Relaxed point defects in Pt17Ge9 (Cm)

Each is one defect in a periodic cell, named by the atoms that it adds and removes. Nearby atoms may have rearranged, and its site needn't be the most stable one. Unless it was free, the lattice is the bulk crystal's, which may come from another functional.

One Pt vacancy (Ge18Pt33), relaxed in r2SCAN:
51
Lattice="-9.7906 0 -0.0617 -3.0973 5.7864 -7.3392 -6.1945 0 -14.6785" pbc="T T T"
Pt -13.124 4.298 -17.863
Pt -11.051 2.339 -17.524
Pt -15.909 3.418 -17.53
Ge -13.699 1.982 -17.091
Ge -8.762 3.844 -17.041
Pt -15.428 1.568 -15.36
Pt -10.529 4.211 -15.377
Pt -13.383 3.597 -14.97
Ge -11.197 1.927 -14.859
Pt -8.578 2.128 -14.888
Ge -16.014 3.873 -14.847
Pt -7.445 0 -13.457
Ge -14.711 0 -13.411
Pt -12.727 1.588 -12.993
Pt -7.808 4.175 -12.987
Pt -10.743 3.608 -12.365
Ge -8.502 1.893 -12.328
Ge -13.34 3.872 -12.322
Pt -5.954 2.075 -12.231
Ge -11.835 0 -11.294
Pt -4.584 0 -10.817
Pt -10.027 1.489 -10.523
Pt -5.151 4.242 -10.47
Pt -12.812 2.369 -10.19
Pt -7.954 3.447 -10.185
Ge -10.602 3.804 -9.752
Ge -5.664 1.942 -9.702
Pt -11.953 0 -8.655
Ge -9.244 0 -8.709
Pt -5.03 0 -8.027
Pt -7.431 1.575 -8.037
Pt -12.33 4.219 -8.021
Pt -10.286 2.189 -7.631
Ge -12.917 1.913 -7.508
Pt -5.48 3.658 -7.549
Ge -8.1 3.86 -7.52
Pt -9.203 0 -6.094
Ge -6.696 0 -6.067
Pt -12.029 0 -5.669
Pt -9.63 4.199 -5.654
Pt -4.711 1.612 -5.648
Ge -10.243 1.915 -4.983
Pt -7.646 2.178 -5.026
Ge -5.405 3.893 -4.989
Pt -2.857 3.711 -4.892
Ge -4.008 0 -3.792
Pt -6.551 0 -3.508
Pt -2.054 1.545 -3.13
Ge -1.272 0 -1.353
Pt -3.942 0 -1.261
Pt -6.794 0 -0.692
